Relaxed surfaces of BaKIn2Nb4O12 (R-3m)

Miller indices refer to the conventional cell with roughly a = 5.7 Å, c = 28.1 Å. A slab's termination, or an adsorbate's site, needn't be the most stable one. Unless it was free, the lattice is the bulk crystal's, which may come from another functional.

A (10-14) slab (3 Ba, 6 In, 3 K, 12 Nb and 36 O atoms), relaxed in r2SCAN with the first 20 atoms held:
60
Lattice="5.7233 0 0 0 11.445 0 0 0 25.9461" pbc="T T F"
Ba 0 0 11.949
O 2.862 0 11.949
O 0 2.847 11.948
In 2.862 2.865 11.947
K 0 5.722 11.949
O 2.862 5.722 11.949
O 0 8.598 11.95
In 2.862 8.58 11.952
Nb 0 2.9 13.946
Nb 2.862 5.76 13.946
O 1.431 1.431 13.973
O 4.292 1.431 13.973
O 1.438 4.286 13.983
O 4.285 4.286 13.983
O 1.431 7.154 13.973
O 4.292 7.154 13.973
Nb 0 8.547 13.999
O 1.423 10.021 13.962
O 4.3 10.021 13.962
Nb 2.862 11.407 13.999
In 0 5.322 7.621
In 0 11.086 7.621
K 2.862 2.66 7.652
Ba 2.862 8.419 7.833
O 0 3.056 7.948
O 2.862 11.271 7.939
O 2.862 5.769 7.99
O 0 8.806 8.002
Nb 0 2.764 9.774
Nb 2.862 5.553 9.829
Nb 2.862 11.366 9.777
O 1.418 1.455 9.856
O 4.306 1.455 9.856
O 1.401 4.342 9.895
O 4.322 4.342 9.895
O 1.446 7.223 9.861
O 4.277 7.223 9.861
Nb 0 8.451 9.889
O 1.422 10.075 9.943
O 4.302 10.075 9.943
In 0 0.022 15.97
Ba 2.862 2.88 16.009
In 0 5.785 15.973
K 2.862 8.599 16.012
O 0 2.821 16.098
O 2.862 5.707 16.098
O 0 8.543 16.095
O 2.862 11.422 16.101
Nb 2.862 0.02 17.982
Nb 0 2.916 17.988
Nb 2.862 5.821 17.971
Nb 0 8.66 17.962
O 1.455 1.326 18.143
O 4.268 1.326 18.143
O 1.451 4.147 18.157
O 4.273 4.147 18.157
O 1.438 7.049 18.179
O 4.286 7.049 18.179
O 1.442 9.884 18.182
O 4.281 9.884 18.182

A (11-23) slab (4 Ba, 8 In, 4 K, 16 Nb and 48 O atoms), relaxed in r2SCAN with the first 34 atoms held:
80
Lattice="9.9112 0 0 1.6525 9.7744 0 0 0 28.1342" pbc="T T F"
O 4.141 1.809 12.011
O 9.072 1.809 12.012
O 4.962 6.697 12.026
In 9.914 6.702 12.016
Nb 1.694 9.767 12.37
K 1.651 3.072 12.699
O 6.606 3.072 12.699
O 2.477 7.959 12.699
O 7.432 7.959 12.699
Nb 3.259 6.151 13.028
O 4.141 4.336 13.386
O 9.072 4.335 13.387
In 4.951 9.217 13.382
O 9.903 9.222 13.372
Nb 4.91 2.521 13.711
O 0.824 0.698 14.067
O 5.78 0.698 14.067
O 1.651 5.586 14.067
Ba 6.606 5.586 14.067
Nb 8.302 8.65 14.423
O 4.141 6.836 14.747
O 9.072 6.835 14.748
O 3.31 1.949 14.762
In 8.262 1.954 14.752
Nb 9.953 5.02 15.107
O 0.824 3.212 15.435
O 5.78 3.212 15.435
K 1.651 8.099 15.435
O 6.606 8.099 15.435
Nb 1.607 1.404 15.764
In 3.298 4.469 16.118
O 8.25 4.474 16.109
O 4.141 9.363 16.123
O 9.072 9.362 16.123
In 0.758 0.694 7.218
O 11.185 8.595 7.757
O 1.372 5.297 8.421
Ba 8.475 5.233 8.621
O 2.393 0.112 8.672
O 7.328 0.582 8.716
Nb 9.84 8.845 9.018
K 3.361 7.362 9.086
O 5.992 6.27 9.389
O 8.491 7.589 9.576
O 2.526 2.641 9.694
In 5.257 4.097 9.848
Nb 1.757 4.351 9.889
O 7.352 3.347 10.046
Nb 3.058 0.8 10.228
O 5.952 9.075 10.53
O 9.956 4.067 10.568
O 10.729 9.148 10.653
Nb 6.509 7.132 10.966
O 2.565 5.396 11.232
O 1.664 0.513 11.36
Ba 6.518 0.625 11.369
O 7.551 5.56 11.471
Nb 8.236 3.552 11.722
Nb 4.907 7.655 16.536
Ba 5.002 0.786 16.848
O 5.766 5.754 16.812
O 10.775 5.77 16.835
O 9.948 0.836 16.906
Nb 6.639 4.205 17.188
O 2.478 2.093 17.572
O 3.334 7.089 17.647
Nb 10.124 9.77 17.657
O 5.781 8.338 18.073
O 5.175 3.152 18.167
O 7.547 1.226 18.53
Nb 1.494 6.344 18.47
O 10.811 8.244 18.543
K 9.729 3.202 18.697
O 7.486 4.539 18.767
Nb 3.404 3.121 18.885
O 2.566 4.827 19.145
O 10.036 5.834 19.553
In 4.433 7.961 19.741
In 7.909 6.349 19.999
O 3.354 2.166 20.327

A (01-15) slab (3 Ba, 6 In, 3 K, 12 Nb and 36 O atoms), relaxed in r2SCAN with the first 24 atoms held:
60
Lattice="5.7233 0 0 2.8617 12.4722 0 0 0 26.9403" pbc="T T F"
K 2.862 4.595 11.613
O 5.723 4.595 11.613
O 4.292 10.831 11.613
O 7.154 10.831 11.613
Nb 5.723 2.66 12.108
In 2.862 0.659 12.545
O 5.723 0.653 12.528
O 4.3 6.903 12.546
O 7.146 6.903 12.546
Nb 2.862 11.194 13.037
O 1.431 2.953 13.47
O 4.292 2.953 13.47
O 2.862 9.189 13.47
Ba 5.723 9.189 13.47
Nb 2.862 7.185 13.903
In 5.723 5.247 14.396
O 2.862 5.253 14.413
O 4.3 11.475 14.394
O 7.146 11.475 14.394
Nb 2.862 3.247 14.832
O 2.862 1.312 15.327
K 5.723 1.312 15.327
O 4.292 7.548 15.327
O 7.154 7.548 15.327
In 2.798 3.419 6.411
O 2.811 1.686 7.636
In 2.865 8.809 8.338
O 2.879 4.016 8.759
Nb 2.864 5.865 8.763
O 4.311 10.222 8.899
O 7.143 10.222 8.901
Nb 2.861 1.89 9.493
Ba 2.866 12.258 9.748
O 2.869 0.029 9.787
O 4.314 6.268 9.776
O 7.134 6.258 9.771
Nb 5.726 10.293 10.159
O 1.344 2.309 10.53
O 4.395 2.305 10.522
O 5.727 8.502 10.744
Nb 5.722 6.539 11.238
Nb 5.705 11.85 15.736
O 1.372 3.552 16.247
O 5.693 9.895 16.259
O 4.133 3.567 16.447
Nb 5.655 7.964 16.817
In 2.772 9.57 16.919
O 4.306 12.298 17.15
O 5.59 5.814 17.169
O 6.921 12.227 17.301
Ba 2.787 6.028 17.375
Nb 5.788 3.932 17.473
O 7.071 8.143 18.012
O 4.264 8.162 18.021
Nb 5.66 0.103 18.207
O 5.647 2.024 18.424
O 1.067 4.335 19.032
K 5.561 10.371 19.238
O 2.949 11.737 19.754
In 1.346 2.612 20.284
